Relaxed structures from a DFT study of As on Te's site at the intrinsic stacking fault on (111) in ZnTe (F-43m)

They can include metastable forms and reference structures, such as a clean host or a free molecule. Learned potentials proposed many of the starting structures, and made any amorphous part.

A guest at one site (AsTe95Zn96, charge -1), relaxed in r2SCAN:
192
Lattice="12.9704 -7.4884 0 0 14.9769 0 0 0 28.2747" pbc="T T T"
Te 6.484 -3.74 2.622
Te 10.815 -3.747 2.618
Te 0.008 0.005 2.588
Te 4.315 0.007 2.585
Te 8.644 0.001 2.621
Te 2.162 3.736 2.586
Te 6.478 3.742 2.619
Te 10.81 3.748 2.621
Te 0.002 7.487 2.621
Te 4.322 7.488 2.622
Te 8.65 7.489 2.622
Te 2.162 11.242 2.619
Zn 8.65 -4.988 3.492
Zn 10.808 -1.251 3.492
Zn 2.163 -1.224 3.488
Zn 6.462 -1.233 3.482
Zn 0.02 2.486 3.488
Zn 4.304 2.486 3.488
Zn 8.643 2.501 3.492
Zn 2.162 6.215 3.482
Zn 6.486 6.237 3.493
Zn 10.831 6.254 3.482
Zn 0.005 9.987 3.492
Zn 4.319 9.988 3.492
Te 2.161 -1.246 6.15
Te 6.482 -1.245 6.145
Te 0 2.497 6.15
Te 4.322 2.497 6.15
Te 2.161 6.239 6.145
Te 10.81 6.243 6.146
Te 8.647 -4.991 6.151
Te 10.808 -1.247 6.151
Te 8.646 2.498 6.151
Te 6.484 6.241 6.152
Te 0 9.986 6.151
Te 4.322 9.986 6.151
Zn 10.811 -6.239 7.029
Zn 4.321 -2.492 7.029
Zn 8.643 -2.493 7.028
Zn 2.161 1.249 7.031
Zn 6.481 1.25 7.029
Zn 10.808 1.249 7.029
Zn 0.001 4.991 7.029
Zn 4.321 4.991 7.029
Zn 8.65 4.996 7.028
Zn 2.161 8.734 7.028
Zn 6.484 8.738 7.03
Zn 0.001 12.485 7.029
Te 10.807 -6.24 9.685
Te 4.323 -2.495 9.685
Te 8.645 -2.495 9.683
Te 2.16 1.249 9.686
Te 6.484 1.249 9.684
Te 10.807 1.249 9.685
Te -0.001 4.993 9.684
Te 4.322 4.993 9.685
Te 8.646 4.993 9.684
Te 2.161 8.737 9.684
Te 6.484 8.737 9.685
Te -0.001 12.481 9.685
Zn 6.484 -3.743 10.574
Zn 10.807 -3.743 10.573
Zn -0.001 0.001 10.574
Zn 4.322 0.001 10.574
Zn 8.646 0.001 10.574
Zn 2.161 3.745 10.574
Zn 6.484 3.745 10.573
Zn 10.808 3.745 10.574
Zn -0.001 7.489 10.574
Zn 4.322 7.489 10.574
Zn 8.646 7.489 10.574
Zn 2.161 11.233 10.573
Te 6.485 -3.744 13.234
Te 10.808 -3.744 13.233
Te -0.001 0 13.234
Te 4.323 0 13.234
Te 8.646 0 13.234
Te 2.161 3.744 13.234
Te 6.484 3.744 13.233
Te 10.808 3.744 13.234
Te -0.001 7.488 13.234
Te 4.323 7.488 13.234
Te 8.646 7.488 13.234
Te 2.161 11.233 13.233
Zn 10.808 -6.24 14.132
Zn 4.323 -2.496 14.132
Zn 8.647 -2.497 14.132
Zn 2.161 1.248 14.132
Zn 6.484 1.248 14.132
Zn 10.808 1.248 14.131
Zn -0.001 4.992 14.132
Zn 4.323 4.992 14.132
Zn 8.646 4.992 14.132
Zn 2.161 8.737 14.132
Zn 6.484 8.736 14.132
Zn -0.001 12.48 14.132
Te 10.81 -6.241 16.785
Te 4.323 -2.496 16.785
Te 8.648 -2.497 16.786
Te 2.162 1.247 16.785
Te 6.485 1.247 16.785
Te 10.809 1.247 16.785
Te 0.001 4.991 16.785
Te 4.324 4.991 16.785
Te 8.646 4.991 16.786
Te 2.162 8.737 16.786
Te 6.486 8.736 16.785
Te 0.001 12.481 16.785
Zn 6.485 -3.744 17.681
Zn 10.81 -3.746 17.684
Zn 0.001 0 17.684
Zn 4.323 0 17.685
Zn 8.647 -0.001 17.68
Zn 2.162 3.743 17.684
Zn 6.484 3.743 17.685
Zn 10.81 3.744 17.68
Zn 0.001 7.487 17.68
Zn 4.324 7.487 17.681
Zn 8.648 7.488 17.681
Zn 2.162 11.233 17.685
Te 6.486 -3.744 20.321
Te 10.815 -3.748 20.324
Te 0.004 0.001 20.323
Te 4.322 0.001 20.323
Te 8.647 -0.001 20.321
Te 2.163 3.74 20.323
Te 6.481 3.74 20.325
Te 10.81 3.744 20.321
Te 0.002 7.487 20.321
Te 4.324 7.487 20.321
Te 8.649 7.487 20.321
Te 2.163 11.238 20.325
Zn 8.649 -4.992 21.212
Zn 10.809 -1.25 21.212
Zn 2.163 -1.243 21.238
Zn 6.482 -1.246 21.216
Zn 0.006 2.493 21.238
Zn 4.32 2.493 21.239
Zn 8.647 2.497 21.212
Zn 2.163 6.235 21.216
Zn 6.487 6.238 21.212
Zn 10.814 6.242 21.216
Zn 0.003 9.984 21.212
Zn 4.323 9.984 21.212
Te 8.65 -4.992 23.851
Te 10.811 -1.25 23.851
Te 2.163 -1.216 23.87
Te 6.478 -1.243 23.854
Te 0.029 2.48 23.869
Te 4.296 2.48 23.87
Te 8.646 2.496 23.851
Te 2.163 6.231 23.854
Te 6.486 6.239 23.851
Te 10.819 6.245 23.854
Te 0.003 9.986 23.851
Te 4.324 9.986 23.851
Zn 10.825 -6.225 24.744
Zn 8.641 -2.491 24.731
Zn 12.966 -2.517 24.745
Zn 10.81 1.248 24.733
Zn 6.471 1.264 24.745
Zn 4.331 4.972 24.745
Zn 8.657 4.997 24.732
Zn 2.163 8.727 24.732
Zn 6.486 8.736 24.734
Zn 0.022 12.486 24.746
Zn 4.304 12.487 24.745
Zn 2.162 1.247 24.976
Te 10.845 -6.251 27.382
Te 4.317 -2.459 27.383
Te 8.647 -2.494 27.376
As 2.162 1.249 27.374
Te 6.451 1.239 27.383
Te 10.81 1.249 27.378
Te 0.028 4.967 27.382
Te 4.297 4.969 27.382
Te 8.65 4.994 27.376
Te 2.163 8.736 27.376
Te 6.486 8.738 27.378
Te 0.01 12.518 27.383
Zn 10.821 -3.751 28.23
Zn 6.466 -3.729 28.239
Zn 8.625 0.012 28.238
Zn 0.202 0.118 28.169
Zn 4.124 0.118 28.164
Zn 2.164 3.514 28.166
Zn 6.475 3.739 28.23
Zn 10.831 3.76 28.238
Zn 0.003 7.463 28.238
Zn 4.323 7.464 28.239
Zn 8.671 7.501 28.239
Zn 2.163 11.247 28.23
